Relaxed structures: P-3m1 TiSe2(0001) on F-43m ZnS(110)

13 cells of TiSe2(0001) on 7 of ZnS(110), with [5-4-10] along [1-11]; the film is strained by +1.9% and −1.1% in the plane and +0.4% along its normal. The learned potential PET-MAD placed the film on the substrate, for up to three pairs of terminations. DFT then relaxed up to 6 Å on each side of the interface, with the rest of the substrate held and the rest of the film rigid, and the same atoms of each slab alone.

The strained slab of P-3m1 TiSe2(0001) alone (52 Se and 26 Ti atoms), relaxed in r2SCAN+rVV10:
78
Lattice="-7.595 5.3705 0 -11.3925 -10.7409 0 0 0 22.4" pbc="T T F"
Se -11.218 -9.556 6.593
Se -13.263 -6.664 6.593
Se -9.758 -6.251 6.593
Se -6.253 -5.838 6.593
Se -15.308 -3.772 6.593
Se -11.803 -3.36 6.593
Se -8.297 -2.947 6.594
Se -4.792 -2.533 6.593
Se -10.342 -0.054 6.593
Se -6.836 0.359 6.593
Se -3.331 0.772 6.593
Se -8.881 3.25 6.593
Se -5.376 3.664 6.593
Ti -13.084 -8.723 8.111
Ti -9.579 -8.311 8.108
Ti -15.128 -5.832 8.109
Ti -11.623 -5.418 8.11
Ti -8.119 -5.006 8.111
Ti -13.668 -2.526 8.11
Ti -10.163 -2.113 8.108
Ti -6.658 -1.7 8.109
Ti -3.151 -1.288 8.108
Ti -12.209 0.778 8.109
Ti -8.702 1.192 8.11
Ti -5.196 1.603 8.109
Ti -7.24 4.496 8.11
Se -14.935 -7.894 9.621
Se -11.429 -7.482 9.622
Se -7.925 -7.069 9.621
Se -16.98 -5.003 9.622
Se -13.475 -4.59 9.622
Se -9.97 -4.176 9.622
Se -6.464 -3.763 9.621
Se -12.014 -1.285 9.621
Se -8.509 -0.872 9.621
Se -5.004 -0.458 9.62
Se -1.499 -0.046 9.621
Se -10.554 2.02 9.621
Se -7.048 2.433 9.621
Se -11.257 -9.538 12.669
Se -13.302 -6.646 12.669
Se -9.796 -6.233 12.669
Se -6.291 -5.82 12.669
Se -15.346 -3.754 12.669
Se -11.841 -3.341 12.669
Se -8.336 -2.928 12.669
Se -4.83 -2.515 12.669
Se -10.38 -0.036 12.669
Se -6.875 0.377 12.669
Se -3.37 0.79 12.669
Se -8.92 3.269 12.669
Se -5.415 3.682 12.669
Ti -13.112 -8.696 14.185
Ti -9.607 -8.283 14.185
Ti -15.157 -5.804 14.185
Ti -11.652 -5.391 14.185
Ti -8.146 -4.978 14.185
Ti -13.697 -2.499 14.185
Ti -10.191 -2.086 14.185
Ti -6.686 -1.673 14.185
Ti -3.18 -1.26 14.185
Ti -12.236 0.806 14.185
Ti -8.731 1.219 14.185
Ti -5.225 1.632 14.185
Ti -7.27 4.524 14.185
Se -14.977 -7.872 15.695
Se -11.472 -7.459 15.695
Se -7.967 -7.045 15.695
Se -17.022 -4.98 15.695
Se -13.517 -4.567 15.695
Se -10.011 -4.154 15.695
Se -6.506 -3.74 15.695
Se -12.056 -1.262 15.695
Se -8.551 -0.849 15.695
Se -5.045 -0.436 15.695
Se -1.54 -0.022 15.695
Se -10.596 2.043 15.695
Se -7.09 2.456 15.695
